Relaxed structures from a DFT study of randomly placed Cl atoms on N sites in TaN (Fm-3m); 2.9 per 100 lattice sites, or 6% of the N sites

They can include metastable forms, forms that only their symmetry keeps from distorting, and reference structures, such as a clean host or a free molecule. Many lattices were held, and may come from another functional. Learned potentials proposed many of the starting structures, and made any amorphous part.

A periodic cell (6 Cl, 98 N and 104 Ta atoms), relaxed in PBEsol with the lattice free:
208
Lattice="11.0107 6.6256 0.0496 -6.6146 8.7976 -6.7187 -4.3578 6.6323 11.1915" pbc="T T T"
Ta -4.383 8.687 -4.827
N 0.025 10.999 -4.676
N -4.395 10.907 -4.573
N 2.219 13.173 -4.63
Ta 2.258 15.383 -4.54
N 4.464 15.399 -4.521
N -4.357 6.552 -4.384
Ta -0.003 8.819 -4.413
Ta -2.171 11.003 -4.363
Ta 0 13.131 -4.39
N -2.244 8.762 -4.344
Ta 2.195 10.949 -4.338
Ta 4.418 13.16 -4.322
Ta 0.144 15.392 -2.605
Ta 0.052 11.101 -2.36
Ta -4.295 11.243 -2.367
Ta -2.073 13.334 -2.414
Ta 2.116 13.291 -2.402
Ta 4.063 15.325 -2.384
Ta 2.251 17.299 -2.411
N -0.03 4.502 -2.331
Cl -2.245 6.645 -2.25
N 2.409 6.594 -2.286
Ta 2.252 8.847 -2.349
Ta -1.855 9.216 -2.307
Ta 4.342 11.036 -2.293
Ta -2.142 4.049 -2.227
Ta 0.342 6.703 -2.215
Cl -4.362 8.739 -2.232
Ta 6.52 8.716 -2.171
N -6.509 10.765 -2.16
N 6.64 10.833 -2.17
Ta 6.229 12.86 -2.25
N 0.156 8.868 -2.129
N 2.196 11.057 -2.075
N -4.252 13.331 -2.098
N 4.373 8.892 -2.013
N -2.153 11.251 -2.042
N 4.205 13.222 -2.035
N 0.012 13.265 -2.034
N 2.078 15.33 -1.708
N -2.246 4.522 -0.193
N -0.191 6.537 -0.198
N -4.431 6.693 -0.183
N -6.583 13.182 -0.214
Ta 2.298 2.347 -0.113
Ta 0.051 4.33 -0.097
Ta 4.48 4.334 -0.129
N -2.178 8.844 -0.127
N 2.301 8.833 -0.083
N -0.036 10.853 -0.146
N 4.353 10.936 -0.05
N -4.42 11.032 -0.119
N 2.159 13.216 -0.117
N -2.16 13.254 -0.118
N 4.58 15.367 -0.055
N 2.181 17.647 -0.088
Ta 0.034 17.988 -0.065
N 4.318 6.523 0.026
Ta 2.12 6.635 -0.029
Ta 6.524 6.747 -0.004
N 8.756 6.662 0.025
N 6.739 8.928 0.022
Ta 8.949 8.86 -0.045
N 0.142 2.124 0.136
N 6.661 4.49 0.109
Ta 0.067 8.727 0.114
Ta -6.625 10.967 0.121
Ta 6.545 11.095 0.144
Ta -4.393 13.251 0.13
Ta -2.505 15.397 0.052
Cl 0.006 15.449 0.11
N 2.266 4.488 0.167
Ta 4.507 8.729 0.156
Ta -2.252 11.047 0.174
Ta 2.16 11.006 0.154
Ta -0.003 12.903 0.183
Ta 4.387 13.171 0.195
Ta -2.324 6.697 0.306
Ta -8.703 13.185 0.31
Ta 2.532 15.47 0.3
Ta -4.366 8.873 0.36
Ta -2.166 4.457 1.9
Ta 0.039 6.684 1.904
Ta 2.259 13.177 2.009
N 4.417 4.413 2.083
N 6.647 6.534 2.074
Ta -4.353 6.552 2.146
Ta -2.2 13.231 2.144
Ta -6.599 13.264 2.123
N -2.111 15.413 2.147
N 0.016 4.448 2.153
N 2.197 6.587 2.205
Ta 2.153 8.843 2.154
Ta 6.532 8.779 2.232
Ta -2.173 8.876 2.188
N 8.768 8.886 2.151
Ta -4.302 11.007 2.167
Ta 0.079 11.039 2.195
Ta 4.478 11.125 2.183
Ta -4.341 15.376 2.171
Ta 2.285 17.588 2.221
N 0.043 17.664 2.156
Ta -0.028 2.201 2.307
Ta 2.215 4.358 2.332
Ta 4.428 6.652 2.252
N 0.044 13.308 2.341
Ta 4.4 15.509 2.307
N -0.025 8.827 2.408
N 4.333 8.921 2.377
N -2.121 11.049 2.439
N 2.283 11.043 2.415
N 6.687 10.973 2.405
N -6.504 11.095 2.365
N -8.839 13.177 2.405
N -4.415 13.173 2.386
N 4.434 13.32 2.449
N 2.161 15.339 2.448
N -6.49 15.489 2.441
Ta -2.189 17.59 2.361
Ta -0.057 19.884 2.385
N -2.11 6.625 2.471
N -4.411 8.78 2.474
Ta -0.015 15.515 2.659
Ta 0.312 4.049 4.305
N -6.651 13.174 4.259
N -8.795 15.582 4.281
Ta -4.383 17.718 4.315
Ta -2.118 19.855 4.335
N -4.348 6.516 4.351
Cl 0.035 6.56 4.447
Ta 2.574 6.616 4.354
N 2.08 8.654 4.36
N -2.243 9.094 4.386
N -4.429 11.039 4.4
N 4.235 11.045 4.372
N 0.007 11.222 4.378
N -2.431 13.351 4.355
Ta -2.127 15.516 4.428
Ta -0.04 17.616 4.425
Cl -2.158 4.437 4.467
N 6.632 8.764 4.504
Ta -0.363 13.328 4.535
Cl 2.158 13.259 4.545
Ta -8.794 13.363 4.541
N 4.392 15.355 4.492
N -4.36 15.487 4.466
N 2.154 17.869 4.454
N 4.689 6.677 4.631
Ta -2.433 7.052 4.621
Ta 4.386 8.802 4.602
Ta 2.139 10.708 4.61
Ta -6.648 11.003 4.592
Ta 6.354 10.961 4.629
Ta -4.513 13.283 4.618
Ta -6.594 15.386 4.587
Ta 2.288 15.798 4.615
N -6.522 17.566 4.625
N -2.208 17.69 4.646
N 0.047 19.792 4.643
Ta -4.446 8.87 4.657
Ta -0.094 9.107 4.703
Ta -2.238 11.188 4.673
Ta 4.673 13.175 4.664
N 0.129 15.438 4.786
Ta -6.563 13.249 6.393
N 2.015 6.645 6.553
Ta 2.285 8.828 6.621
Ta 0.046 11.006 6.645
Ta 4.461 11.031 6.635
Ta -4.295 11.116 6.645
Ta -2.189 13.187 6.644
N -2.158 15.408 6.596
N 0.031 17.594 6.632
N -2.193 6.556 6.662
Ta -4.399 6.777 6.665
Ta -2.147 8.832 6.689
N 0.04 13.205 6.696
N 2.262 15.372 6.746
Ta 4.477 15.478 6.712
Ta 2.253 17.609 6.714
N -6.528 11.095 6.841
N 2.262 11.081 6.798
N 6.708 11.271 6.849
N 4.37 13.246 6.828
N 0.071 8.778 6.878
N 4.52 8.782 6.867
N -4.335 8.968 6.911
N -2.124 10.992 6.93
N -4.436 13.284 6.866
Ta 0.051 15.41 6.935
Ta -0.037 6.556 7.048
Ta 2.161 13.273 7.144
N -4.275 6.691 8.845
N 2.205 8.754 8.798
N 4.361 10.932 8.81
N -0.002 11.114 8.832
Ta -2.089 6.587 8.881
N -2.222 8.804 8.878
N 4.377 15.219 8.914
Ta 0.147 13.313 8.983
Ta -4.429 8.875 9.097
Ta -0.011 8.911 9.088
Ta 2.176 10.908 9.072
Ta -2.184 11.016 9.112
Ta 4.57 13.074 9.054
N 2.384 13.105 9.158
Ta 6.632 13.204 11.136

A periodic cell (6 Cl, 98 N and 104 Ta atoms), relaxed in PBEsol with the lattice free:
208
Lattice="-11.0313 0.0097 -6.701 -4.4141 8.7841 8.9239 4.417 8.8162 -8.9542" pbc="T T T"
Ta -4.746 8.838 -13.408
N -6.86 8.861 -13.439
N -0.02 8.812 -11.377
N -6.965 11.083 -11.389
N -4.269 8.784 -11.296
Ta -6.529 8.932 -11.226
Ta -4.394 10.989 -11.233
N -8.787 13.207 -11.172
N -6.562 6.659 -11.094
N -8.845 4.417 -11.015
Ta -4.305 6.593 -11.021
N -8.745 8.784 -10.989
Ta -2.142 8.896 -10.847
Ta -6.424 11.081 -9.361
N -6.745 13.202 -9.17
N -8.833 6.548 -9.051
Ta 0.051 8.856 -9.06
Ta -2.077 11.022 -9.066
Cl -6.624 4.412 -8.959
Ta -2.22 6.649 -8.995
Ta -6.645 6.94 -8.959
Ta -4.417 8.775 -9.04
N -6.615 9.023 -8.925
N -4.306 11.023 -8.912
Ta -8.989 12.885 -8.937
Ta -9.195 4.463 -8.75
N -4.487 6.585 -8.8
Ta -8.899 8.727 -8.777
N 2.208 8.839 -8.754
N -8.511 10.862 -8.769
N -2.199 8.834 -8.737
Ta -6.516 13.553 -7.107
N -4.361 4.383 -6.853
N -6.688 6.387 -6.861
N 2.112 6.469 -6.891
N -0.077 8.694 -6.851
N -2.169 11.145 -6.852
N -6.678 2.248 -6.765
Ta -8.851 6.651 -6.793
N -2.307 6.731 -6.826
N -4.481 8.849 -6.843
Cl -6.618 10.995 -6.763
Cl 2.248 11.054 -6.77
N -4.399 13.122 -6.842
N -8.687 13.173 -6.776
Ta -8.878 2.158 -6.702
Ta -6.642 8.511 -6.703
Ta -9.182 11.047 -6.728
N -6.631 15.593 -6.705
N -8.773 4.41 -6.634
Ta -2.152 4.558 -6.635
Ta -0.113 6.507 -6.603
Ta -4.499 6.611 -6.605
Ta -2.265 8.86 -6.566
Ta -0.233 10.832 -6.565
Ta -4.12 10.973 -6.564
Ta -2.171 13.365 -6.621
N -10.99 15.473 -6.63
N -10.999 6.584 -6.549
Ta 2.063 8.509 -6.469
N -8.785 8.891 -6.519
Ta -6.505 4.342 -6.393
Ta -8.755 15.308 -6.34
Cl -6.56 12.855 -4.712
N -11.169 13.165 -4.702
Ta -6.453 2.513 -4.564
N -11.112 4.423 -4.61
Ta -4.377 4.43 -4.599
Ta 0.043 4.445 -4.646
Ta -6.517 6.61 -4.609
Ta -2.164 6.553 -4.622
Ta 2.223 6.589 -4.553
N -11.054 8.807 -4.638
Ta -4.348 8.771 -4.608
Ta 0.06 8.872 -4.571
Ta -4.152 13.294 -4.643
Ta 0.046 13.32 -4.6
N -8.573 2.155 -4.506
N -8.802 6.616 -4.537
N -6.614 8.657 -4.48
Ta -2.253 10.89 -4.539
N -8.841 11.043 -4.519
Ta -9.045 13.266 -4.525
Ta -6.678 15.152 -4.482
N -4.417 15.488 -4.455
N -4.312 2.203 -4.388
Ta -10.705 2.272 -4.431
N -2.191 4.345 -4.421
Ta -8.882 4.427 -4.404
Ta -11.009 6.624 -4.39
Ta -11.092 10.96 -4.365
N -4.509 10.991 -4.402
N -0.108 11.115 -4.422
N -2.087 13.128 -4.371
Ta -11.131 15.374 -4.397
N -6.649 4.544 -4.255
N -4.358 6.595 -4.312
N 0.008 6.642 -4.335
N -2.163 8.714 -4.33
Ta -8.873 8.83 -4.314
N -8.891 15.504 -4.241
Ta 2.014 10.925 -4.138
Ta -6.733 10.629 -4.015
Ta -11.143 13.261 -2.574
N -0.17 4.41 -2.452
N -2.383 15.376 -2.469
N -6.632 2.212 -2.355
N -2.209 2.199 -2.447
Ta -10.924 4.431 -2.355
N -4.342 4.393 -2.397
N -6.672 6.596 -2.381
N -2.258 6.623 -2.393
N -4.481 8.739 -2.409
Ta -11.028 8.776 -2.409
N -0.086 8.784 -2.368
N -2.173 11.009 -2.389
N -4.518 13.158 -2.444
N -0.096 13.252 -2.374
N -6.587 15.539 -2.352
Ta -8.889 6.507 -2.298
N -8.972 13.153 -2.287
N -8.619 4.336 -2.244
Ta -2.245 4.451 -2.15
N -11.144 6.603 -2.156
Ta -8.833 10.917 -2.2
Ta -0.029 10.975 -2.209
N -10.998 11.053 -2.171
Ta -2.308 13.171 -2.156
Ta -6.727 13.286 -2.161
Ta -4.469 15.364 -2.163
Ta -4.432 2.198 -2.132
Ta -0.021 2.21 -2.125
Ta -6.45 4.429 -2.07
Ta -4.463 6.583 -2.101
Ta -0.07 6.616 -2.121
N -8.857 8.681 -2.1
N -13.175 8.8 -2.091
Ta -6.655 8.751 -2.12
Ta -2.327 8.829 -2.145
Ta -4.382 10.935 -2.149
Ta -0.354 15.431 -2.089
N -6.588 11.065 -2.004
Ta -2.191 2.153 -0.331
Ta -2.135 6.603 -0.165
N -11.111 8.605 -0.233
Ta -4.344 8.779 -0.151
Ta -2.288 11.048 -0.172
Ta -4.283 13.22 -0.214
Ta 0.005 0.069 -0.053
Ta -8.833 4.406 -0.075
Ta -4.381 4.398 -0.092
Ta -0.02 4.37 -0.109
Ta -10.663 6.531 -0.083
Ta -6.44 6.559 -0.111
Ta 0.044 8.747 -0.139
N -13.177 11.181 -0.088
Ta -8.486 13.265 -0.13
Ta 0.049 13.288 -0.147
Ta -2.224 15.426 -0.133
Cl -13.247 6.584 0.006
N -8.592 6.655 -0.018
Ta -8.823 8.882 0.041
Ta -10.984 10.7 -0.004
N -8.836 11.113 0.023
N -6.404 13.21 0.019
N -6.63 4.387 0.124
N -2.195 4.363 0.075
N -6.611 8.798 0.075
N -2.166 8.821 0.084
Ta -13.289 9.097 0.123
Ta -6.573 10.984 0.085
N -4.434 11.001 0.106
N -0.199 10.991 0.057
N -2.129 13.227 0.105
N -4.426 15.416 0.069
N -4.307 2.216 0.194
N -0.098 2.232 0.17
N -4.28 6.598 0.157
Ta -11.026 8.878 1.877
N -2.18 6.799 2.018
N -4.424 13.118 2.015
N -4.399 4.296 2.14
N -6.605 6.712 2.082
N -4.411 8.76 2.085
N -2.279 11.021 2.07
N -8.843 8.728 2.228
N -6.702 11.15 2.187
Ta -2.266 4.721 2.296
Ta -8.841 6.527 2.284
Ta -4.415 6.574 2.332
N -13.2 8.686 2.294
Ta -6.591 8.907 2.277
Ta -2.226 8.915 2.333
Ta -8.892 10.938 2.273
Ta -4.493 10.95 2.332
Ta -2.298 13.143 2.318
Ta -2.244 6.608 4.155
Ta -6.538 6.53 4.303
Ta -8.429 8.844 4.311
Ta -4.281 8.83 4.318
Ta -6.521 10.934 4.306
Ta -2.159 11.005 4.342
Cl -11.009 8.787 4.446
N -6.384 8.724 4.587
N -4.342 11.023 4.589
N -4.377 6.664 4.664
N -4.405 8.783 6.619
Ta -6.654 8.76 6.787

A periodic cell (6 Cl, 98 N and 104 Ta atoms), relaxed in PBEsol with the lattice free:
208
Lattice="0.0161 -8.8243 8.9676 -4.4021 8.7756 8.9119 -13.2323 -2.1873 -2.2481" pbc="T T T"
N -8.805 -2.18 -0.121
N -13.187 -2.128 -0.109
N -6.66 -0.183 -0.142
Ta -4.406 -0.034 0.018
Ta -6.61 -2.286 0.115
Ta -8.878 0.029 0.115
Ta -10.997 -2.215 0.161
N -2.196 0.103 0.257
Ta -4.522 -2.186 1.913
Ta -10.943 -4.336 2.112
Ta -8.875 -2.29 2.11
Ta -13.127 -2.236 2.131
Ta -6.523 -0.116 2.145
Ta -10.883 -0.005 2.093
N -2.316 -2.208 2.204
Ta -13.244 2.126 2.175
N -2.341 2.103 2.241
Ta -0.054 -2.156 2.329
N -13.007 -0.051 2.293
N -8.714 -0.088 2.348
N -4.328 0.02 2.333
N -11.048 2.2 2.321
N -13.096 -4.451 2.381
N -8.769 -4.479 2.377
N -10.999 -2.164 2.424
N -6.681 -2.241 2.368
Ta -2.154 -0.059 2.445
N -6.633 1.979 2.378
N -8.621 -6.68 4.305
N -6.576 -4.434 4.275
Cl -4.575 -2.489 4.319
N -13.321 -1.958 4.327
N -11.013 0.031 4.345
N -9.07 2.158 4.321
N -13.369 2.301 4.302
N -11.036 -4.392 4.382
N -9.018 -2.256 4.383
Ta -1.957 -2.063 4.403
N -6.503 -0.085 4.361
Ta -1.846 2.302 4.352
Cl -13.202 -6.575 4.465
N -2.202 -4.207 4.543
Ta -8.839 -0.026 4.549
Ta -13.21 0.149 4.55
Cl -4.417 2.167 4.469
Ta -8.83 4.365 4.496
Ta -10.683 -6.563 4.624
Ta -4.387 -4.8 4.56
Ta -8.841 -4.483 4.557
Ta -13.172 -4.024 4.578
Ta -11.138 -2.16 4.632
Ta -6.964 -2.186 4.556
Ta -4.168 -0.253 4.587
N -2.062 0.153 4.646
Ta -6.994 2.03 4.576
Ta -15.503 2.241 4.558
Ta -11.211 2.231 4.555
Ta -13.259 4.422 4.568
N -6.552 4.105 4.679
Ta -6.705 -4.514 6.373
N -4.366 4.296 6.427
Ta -13.191 2.202 6.512
Ta -15.41 4.418 6.531
Ta -10.93 -8.839 6.605
Ta -8.821 -6.589 6.618
Ta -4.44 -6.646 6.581
Ta -10.973 -4.448 6.594
N -6.451 -2.309 6.585
N -2.055 -2.289 6.628
Ta -13.129 -2.157 6.587
Ta -11.095 -0.065 6.575
Ta -6.736 -0.052 6.57
Ta -15.478 0.016 6.609
Ta -8.845 2.191 6.573
N -2.207 2.215 6.575
Ta -11.017 4.348 6.55
N -2.183 -6.665 6.681
Ta -2.492 -4.489 6.68
N -13.205 -4.422 6.738
Ta -8.768 -2.168 6.655
N -4.501 0.11 6.691
N -6.57 2.129 6.71
Ta -4.453 6.484 6.746
N -13.175 -8.751 6.765
N -11.046 -6.643 6.796
N -4.61 -4.345 6.79
N -15.325 -2.168 6.82
N -13.29 0.021 6.786
N -8.946 0.024 6.795
Ta -2.255 -0.003 6.815
N -11.019 2.141 6.785
N -15.391 2.217 6.783
Ta -6.524 4.324 6.84
N -13.219 4.395 6.807
N -8.793 4.364 6.769
N -11.1 6.544 6.807
N -6.709 6.576 6.804
N -8.745 -8.795 6.854
N -6.641 -6.645 6.867
N -8.794 -4.377 6.88
N -10.937 -2.268 6.863
Ta -4.233 -2.116 6.901
N -15.445 6.586 6.861
Ta -13.175 -6.632 7.125
Ta -4.34 2.253 7.055
Ta -6.65 -1.828 8.614
N -4.42 -6.599 8.732
N -6.509 0.244 8.706
N -13.257 2.252 8.717
N -8.814 6.524 8.691
N -11.061 -8.847 8.834
N -8.716 -6.565 8.826
N -15.258 -4.491 8.767
N -11.176 -4.451 8.813
N -1.948 -4.33 8.825
N -13.227 -2.06 8.792
Ta -2.203 -2.15 8.817
N -15.385 -0.021 8.815
N -10.973 -0.021 8.792
N -8.943 2.117 8.777
N -11.023 4.329 8.752
N -15.468 4.388 8.773
Ta -4.359 4.401 8.79
Ta -4.063 -4.43 8.944
N -8.756 -2.294 8.871
Ta -4.293 0.01 8.911
Ta -6.754 2.347 8.921
Ta -6.577 6.684 8.915
Ta -13.276 -8.767 8.99
Ta -2.177 -6.55 8.964
Cl -6.595 -4.358 8.989
Ta -15.421 -2.224 8.984
Ta -11.042 -2.193 9.03
Ta -8.768 -0.062 8.983
Ta -13.189 0.113 9.042
Ta -15.393 2.197 9.022
Ta -11.108 2.177 9.015
Ta -8.769 4.296 8.987
Ta -13.249 4.393 9.047
N -4.38 6.596 9.017
Ta -6.58 -6.954 9.094
Ta -10.919 -6.681 9.056
N -13.13 -6.468 9.124
Ta -9.15 -4.424 9.059
Ta -13.22 -4.203 9.063
N -4.491 -2.221 9.057
N -6.557 4.536 9.058
N -4.488 2.198 9.155
Ta -4.479 -6.63 10.837
Ta -6.779 0.273 10.791
Ta -17.545 2.174 10.846
Ta -13.214 -2.266 11.02
Ta -9.157 -2.285 11.037
Ta -11.085 0.011 11.011
Ta -15.437 0.083 11.048
Ta -13.193 2.119 11.007
Ta -8.824 2.127 11.042
Ta -10.996 4.404 11.002
N -4.353 4.414 10.951
Ta -8.827 -6.677 11.075
Ta -15.409 -4.362 11.062
Ta -10.978 -4.43 11.098
N -4.366 -4.395 11.084
N -4.52 -0.012 11.121
Ta -2.133 -4.539 11.191
N -8.654 -4.443 11.201
Cl -6.601 -2.235 11.178
N -8.857 -0.114 11.242
N -6.561 2.305 11.152
N -8.774 4.346 11.248
Ta -6.569 4.428 11.241
N -13.212 -4.474 11.262
N -11.167 -2.2 11.347
Ta -4.053 -2.156 11.252
N -15.277 -2.134 11.336
N -13.261 -0.072 11.285
N -15.396 2.25 11.303
N -10.996 2.181 11.252
Ta -4.359 2.194 11.31
Ta -6.481 -4.784 11.543
Ta -4.404 -4.116 13.248
N -8.769 -2.3 13.207
N -8.631 1.86 13.249
N -15.46 -4.371 13.251
N -11.014 -4.417 13.275
N -13.213 -2.248 13.272
N -11.189 -0.049 13.267
N -15.511 0.058 13.285
Ta -4.057 0.051 13.261
Ta -6.485 2.463 13.324
N -2.229 -4.377 13.422
Cl -6.59 -0.095 13.381
Ta -11.01 -2.252 13.537
Ta -15.407 -2.174 13.546
N -4.512 -2.035 13.459
Ta -9.116 -0.206 13.499
Ta -13.327 -0.101 13.536
Ta -10.906 2.113 13.47
N -4.382 2.204 13.604
Ta -6.665 -2.631 13.728
Ta -8.913 -2.299 15.476
Ta -13.265 -2.228 15.528
N -4.38 -0.226 15.479
Ta -10.957 -0.078 15.532
Ta -17.591 -2.228 15.56
N -8.706 -0.068 15.673
Ta -4.409 1.821 15.787
Ta -6.521 -0.081 15.992
